Relaxed structures: R-3m RbTmO2(0001) on P42/mnm SnO2(101)

8 cells of RbTmO2(0001) on 3 of SnO2(101), with [1-100] along [10-1]; the film is strained by +4.7% and −2.8% in the plane and −0.5% along its normal. The learned potential PET-MAD placed the film on the substrate, for up to three pairs of terminations. DFT then relaxed up to 6 Å on each side of the interface, with the rest of the substrate held and the rest of the film rigid, and the same atoms of each slab alone.

The interface (132 O, 24 Rb, 42 Sn and 24 Tm atoms), relaxed in r2SCAN+rVV10:
222
Lattice="0 5.7317 0 -14.2559 0 0 0 0 53.76" pbc="T T F"
O -13.379 0.989 7.214
O -8.627 0.989 7.214
O -3.876 0.989 7.214
O -12.761 3.851 7.212
O -8.009 3.851 7.212
O -3.257 3.851 7.212
Sn -12.061 2.227 8.086
Sn -7.309 2.227 8.086
Sn -2.557 2.227 8.086
Sn -14.074 5.092 8.086
Sn -9.322 5.092 8.086
Sn -4.57 5.092 8.086
O -10.97 0.513 8.784
O -6.218 0.513 8.784
O -1.466 0.513 8.784
O -10.415 3.379 8.787
O -5.663 3.379 8.787
O -0.911 3.379 8.787
O -12.801 2.027 9.967
O -8.049 2.027 9.967
O -3.297 2.027 9.967
O -13.335 4.892 9.969
O -8.584 4.892 9.969
O -3.832 4.892 9.969
Sn -11.848 0.357 10.693
Sn -7.097 0.357 10.693
Sn -2.345 0.357 10.693
Sn -9.536 3.222 10.694
Sn -4.784 3.222 10.694
Sn -0.032 3.222 10.694
O -10.431 1.568 11.514
O -5.679 1.568 11.514
O -0.927 1.568 11.514
O -10.956 4.433 11.512
O -6.204 4.433 11.512
O -1.452 4.433 11.512
O -12.803 0.232 12.541
O -8.052 0.232 12.541
O -3.299 0.232 12.541
O -13.332 3.098 12.541
O -8.58 3.098 12.541
O -3.828 3.098 12.541
Sn -9.504 1.436 13.354
Sn -4.752 1.436 13.354
Sn 0 1.436 13.354
Sn -11.88 4.302 13.354
Sn -7.128 4.302 13.354
Sn -2.376 4.302 13.354
O -10.956 2.64 14.166
O -6.204 2.64 14.166
O -1.452 2.64 14.166
O -10.427 5.506 14.166
O -5.676 5.506 14.166
O -0.923 5.506 14.166
O -13.332 1.306 15.198
O -8.58 1.306 15.198
O -3.828 1.306 15.198
O -12.803 4.172 15.198
O -8.052 4.172 15.198
O -3.299 4.172 15.198
Sn -11.88 2.51 16.011
Sn -7.128 2.51 16.011
Sn -2.376 2.51 16.011
Sn -9.504 5.376 16.011
Sn -4.752 5.376 16.011
Sn 0 5.376 16.011
O -10.956 0.848 16.823
O -6.204 0.848 16.823
O -1.452 0.848 16.823
O -10.427 3.714 16.823
O -5.676 3.714 16.823
O -0.923 3.714 16.823
O -12.803 2.38 17.855
O -8.052 2.38 17.855
O -3.299 2.38 17.855
O -13.332 5.246 17.855
O -8.58 5.246 17.855
O -3.828 5.246 17.855
Sn -11.88 0.718 18.668
Sn -7.128 0.718 18.668
Sn -2.376 0.718 18.668
Sn -9.504 3.584 18.668
Sn -4.752 3.584 18.668
Sn 0 3.584 18.668
O -10.427 1.922 19.48
O -5.676 1.922 19.48
O -0.923 1.922 19.48
O -10.956 4.788 19.48
O -6.204 4.788 19.48
O -1.452 4.788 19.48
O -12.801 0.586 20.517
O -8.053 0.586 20.518
O -3.299 0.587 20.517
O -13.329 3.453 20.515
O -8.58 3.453 20.515
O -3.827 3.454 20.515
Sn -14.22 1.794 21.323
Sn -9.471 1.794 21.325
Sn -4.718 1.795 21.321
Sn -11.909 4.651 21.324
Sn -7.161 4.651 21.324
Sn -2.404 4.652 21.322
O -10.451 0.139 22.08
O -5.7 0.137 22.073
O -0.94 0.135 22.075
O -10.922 3.009 22.11
O -6.179 3.002 22.099
O -1.424 3.003 22.098
O -13.33 1.636 23.243
O -8.587 1.632 23.249
O -3.835 1.635 23.241
O -12.786 4.498 23.247
O -8.047 4.492 23.248
O -3.287 4.497 23.242
Sn -9.678 5.645 23.923
Sn -4.92 5.643 23.91
Sn -0.162 5.647 23.916
Sn -11.697 2.783 23.968
Sn -6.947 2.774 23.959
Sn -2.198 2.78 23.956
O -10.952 1.175 24.89
O -6.199 1.166 24.879
O -1.448 1.172 24.866
O -10.449 4.087 24.914
O -5.681 4.068 24.878
O -0.927 4.072 24.878
Rb -12.235 5.472 27.406
Rb -8.744 5.461 27.485
Rb -5.241 5.483 27.494
Rb -1.629 5.455 27.45
O -14.088 4.479 29.44
O -10.521 4.484 29.437
O -12.307 1.507 29.533
O -8.744 1.505 29.546
O -6.973 4.483 29.451
O -3.41 4.479 29.457
O -5.188 1.51 29.568
O -1.624 1.51 29.555
Tm -12.312 3.495 30.469
Tm -8.75 3.492 30.488
Tm -5.183 3.495 30.489
Tm -1.617 3.496 30.479
Tm -14.089 0.643 30.569
Tm -10.532 0.643 30.582
Tm -6.969 0.644 30.599
Tm -3.4 0.643 30.588
O -14.087 2.586 31.655
O -10.531 2.587 31.658
O -6.973 2.588 31.67
O -3.4 2.587 31.669
O -12.31 5.393 31.699
O -8.752 5.392 31.711
O -5.187 5.391 31.717
O -1.615 5.393 31.706
Rb -12.312 1.654 33.759
Rb -8.748 1.654 33.759
Rb -5.184 1.654 33.759
Rb -1.62 1.654 33.759
Rb -14.094 4.519 33.759
Rb -10.53 4.519 33.759
Rb -6.966 4.519 33.759
Rb -3.402 4.519 33.759
O -14.093 0.675 35.861
O -10.529 0.675 35.861
O -6.965 0.675 35.861
O -3.401 0.675 35.861
O -12.311 3.541 35.861
O -8.748 3.541 35.861
O -5.183 3.541 35.861
O -1.62 3.541 35.861
Tm -14.093 2.608 36.973
Tm -10.529 2.608 36.973
Tm -6.965 2.608 36.973
Tm -3.401 2.608 36.973
Tm -12.311 5.474 36.973
Tm -8.747 5.474 36.973
Tm -5.183 5.474 36.973
Tm -1.619 5.474 36.973
O -12.311 1.676 38.085
O -8.747 1.676 38.085
O -5.183 1.676 38.085
O -1.619 1.676 38.085
O -14.093 4.542 38.085
O -10.529 4.542 38.085
O -6.965 4.542 38.085
O -3.401 4.542 38.085
Rb -14.094 0.698 40.187
Rb -10.53 0.698 40.187
Rb -6.966 0.698 40.187
Rb -3.402 0.698 40.187
Rb -12.312 3.564 40.187
Rb -8.748 3.564 40.187
Rb -5.184 3.564 40.187
Rb -1.62 3.564 40.187
O -12.319 5.573 42.235
O -8.755 5.573 42.235
O -5.191 5.573 42.235
O -1.627 5.573 42.235
O -14.1 2.637 42.29
O -10.536 2.637 42.29
O -6.972 2.637 42.29
O -3.408 2.637 42.29
Tm -14.1 4.595 43.382
Tm -10.536 4.595 43.382
Tm -6.972 4.595 43.382
Tm -3.408 4.595 43.382
Tm -12.319 1.745 43.507
Tm -8.755 1.745 43.507
Tm -5.191 1.745 43.507
Tm -1.627 1.745 43.507
O -12.318 3.729 44.511
O -8.754 3.729 44.511
O -5.19 3.729 44.511
O -1.626 3.729 44.511
O -14.098 0.749 44.623
O -10.534 0.749 44.623
O -6.97 0.749 44.623
O -3.406 0.749 44.623
Rb -12.312 5.495 46.473
Rb -8.748 5.495 46.473
Rb -5.184 5.495 46.473
Rb -1.621 5.495 46.473

The strained slab of R-3m RbTmO2(0001) alone (48 O, 24 Rb and 24 Tm atoms), relaxed in r2SCAN+rVV10:
96
Lattice="0 5.7317 0 -14.2559 0 0 0 0 33.6" pbc="T T F"
Rb -12.306 5.477 7.432
Rb -8.742 5.47 7.433
Rb -5.18 5.475 7.433
Rb -1.616 5.47 7.433
O -14.091 4.494 9.199
O -10.526 4.494 9.199
O -6.963 4.494 9.2
O -3.399 4.494 9.2
O -12.309 1.511 9.317
O -8.745 1.511 9.317
O -5.181 1.511 9.317
O -1.618 1.51 9.317
Tm -12.31 3.482 10.307
Tm -8.745 3.482 10.307
Tm -5.181 3.482 10.307
Tm -1.618 3.482 10.307
Tm -14.091 0.64 10.419
Tm -10.527 0.641 10.419
Tm -6.963 0.64 10.42
Tm -3.399 0.64 10.419
O -14.091 2.596 11.449
O -10.527 2.596 11.449
O -6.963 2.596 11.45
O -3.399 2.596 11.45
O -12.31 5.392 11.5
O -8.745 5.392 11.5
O -5.181 5.392 11.501
O -1.617 5.392 11.5
Rb -12.308 1.671 13.588
Rb -8.744 1.671 13.588
Rb -5.18 1.671 13.588
Rb -1.616 1.671 13.588
Rb -14.09 4.536 13.588
Rb -10.526 4.536 13.588
Rb -6.962 4.536 13.588
Rb -3.398 4.536 13.588
O -14.089 0.692 15.69
O -10.525 0.692 15.69
O -6.961 0.692 15.69
O -3.397 0.692 15.69
O -12.307 3.557 15.69
O -8.743 3.557 15.69
O -5.179 3.557 15.69
O -1.615 3.557 15.69
Tm -14.089 2.625 16.802
Tm -10.525 2.625 16.802
Tm -6.961 2.625 16.802
Tm -3.397 2.625 16.802
Tm -12.307 5.491 16.802
Tm -8.743 5.491 16.802
Tm -5.179 5.491 16.802
Tm -1.615 5.491 16.802
O -12.307 1.693 17.914
O -8.743 1.693 17.914
O -5.179 1.693 17.914
O -1.615 1.693 17.914
O -14.089 4.559 17.914
O -10.525 4.559 17.914
O -6.961 4.559 17.914
O -3.397 4.559 17.914
Rb -14.09 0.715 20.016
Rb -10.526 0.715 20.016
Rb -6.962 0.715 20.016
Rb -3.398 0.715 20.016
Rb -12.308 3.581 20.016
Rb -8.744 3.581 20.016
Rb -5.18 3.581 20.016
Rb -1.616 3.581 20.016
O -14.095 2.654 22.119
O -10.531 2.654 22.119
O -6.967 2.654 22.119
O -3.404 2.654 22.119
O -12.315 5.59 22.064
O -8.751 5.59 22.064
O -5.187 5.59 22.064
O -1.623 5.59 22.064
Tm -14.096 4.612 23.211
Tm -10.532 4.612 23.211
Tm -6.968 4.612 23.211
Tm -3.404 4.612 23.211
Tm -12.314 1.762 23.336
Tm -8.75 1.762 23.336
Tm -5.186 1.762 23.336
Tm -1.622 1.762 23.336
O -12.314 3.746 24.34
O -8.75 3.746 24.34
O -5.186 3.746 24.34
O -1.622 3.746 24.34
O -14.094 0.765 24.452
O -10.53 0.765 24.452
O -6.966 0.765 24.452
O -3.402 0.765 24.452
Rb -12.308 5.511 26.302
Rb -8.744 5.511 26.302
Rb -5.18 5.511 26.302
Rb -1.616 5.511 26.302
